Relaxed structures from a DFT study of the aqueous cleavage of the Si-O bond of Si(OSiH3)(OH)2-OSiH3 (a cluster model of SiO2) by NH2O⁻; 3 further explicit waters

They can include metastable forms and fragments. Learned potentials proposed many of the starting structures.

The reactants' complex (16 H, 1 N, 8 O and 3 Si atoms, charge -1, singlet), relaxed in B3LYP-D4 in a continuum of water:
28
pbc="F F F"
O -0.485 -0.562 -0.481
Si 0.53 -0.469 0.742
O -0.179 -0.668 2.211
O 1.316 0.984 0.758
Si 1.801 2.26 -0.151
O 1.711 -1.616 0.689
Si 3.184 -1.949 0.046
O -1.599 1.733 -1.081
N -2.146 2.219 0.145
O 0.635 -1.353 -2.769
O -2.831 -1.727 -0.112
O -2.756 0.183 1.961
H -1.196 0.838 -0.855
H -1.122 -0.358 2.245
H 0.898 3.415 0.078
H 1.804 1.917 -1.595
H 3.175 2.638 0.261
H 4.101 -2.371 1.132
H 3.741 -0.748 -0.628
H 3.062 -3.05 -0.94
H -3.023 2.679 -0.114
H -1.525 2.971 0.465
H 0.207 -1.072 -1.911
H 0.82 -2.296 -2.654
H -1.915 -1.35 -0.279
H -2.682 -2.648 0.149
H -2.551 0.946 1.348
H -2.974 -0.547 1.34

The products' complex (16 H, 1 N, 8 O and 3 Si atoms, charge -1, singlet), relaxed in B3LYP-D4 in a continuum of water:
28
pbc="F F F"
O 1.62 1.104 0.876
Si 0.196 0.657 1.52
O -0.839 0.054 0.438
O -0.425 1.934 2.317
Si -1.748 2.892 2.523
O -0.34 0.011 -2.049
Si -1.036 1.002 -3.115
O 0.409 -0.431 2.768
N 0.993 -1.69 2.383
O 2.234 -0.092 -1.408
O -0.385 -2.624 -1.951
O 1.799 -2.573 -0.22
H 1.912 0.682 0.013
H -0.643 0.07 -0.574
H -2.866 2.102 3.096
H -1.378 3.981 3.455
H -2.17 3.466 1.223
H -0.035 1.793 -3.896
H -1.94 1.997 -2.458
H -1.87 0.271 -4.119
H 1.823 -1.782 2.978
H 0.331 -2.394 2.722
H 1.303 -0.014 -1.766
H 2.248 -1.008 -1.043
H -0.43 -1.624 -2.037
H -1.23 -2.882 -1.554
H 1.479 -2.221 0.648
H 0.987 -2.681 -0.769

An intermediate (16 H, 1 N, 8 O and 3 Si atoms, charge -1, singlet), relaxed in B3LYP-D4 in a continuum of water:
28
pbc="F F F"
O -2.044 0.261 -0.01
Si -0.543 0.838 -0.49
O -0.252 1.627 -1.95
O -0.849 2.366 0.323
Si -1.954 2.885 1.398
O 0.816 0.538 0.485
Si 1.665 1.578 1.441
O -0.268 -0.737 -1.319
N 1.006 -0.999 -1.891
O 1.014 -2.176 1.383
O 1.36 -3.568 -1.083
O -1.93 -2.687 -0.663
H -2.233 -0.672 -0.207
H -0.301 2.589 -1.855
H -1.526 4.222 1.892
H -3.305 3.041 0.793
H -2.083 1.988 2.578
H 0.907 1.991 2.647
H 2.871 0.837 1.887
H 2.103 2.784 0.696
H 1.019 -0.555 -2.815
H 1.699 -0.494 -1.325
H -1.614 -3.084 0.162
H 1.152 -2.724 0.581
H 2.28 -3.839 -1.221
H 1.285 -2.664 -1.523
H -1.193 -2.081 -0.947
H 0.917 -1.265 1.038

A reactant or product on its own (7 H, 1 N, 4 O and 2 Si atoms, singlet), relaxed in B3LYP-D4 in a continuum of water:
14
pbc="F F F"
N 0.392 -1.821 -0.366
O 1.398 -0.894 0.12
Si 0.693 0.369 0.929
O 0.038 -0.081 2.353
O 1.899 1.372 1.356
O -0.409 1.079 -0.023
Si -1.484 0.875 -1.261
H 0.623 -1.944 -1.357
H 0.625 -2.709 0.088
H -0.841 -0.489 2.361
H 2.479 1.739 0.672
H -2.028 2.213 -1.588
H -2.585 -0.021 -0.837
H -0.8 0.311 -2.447
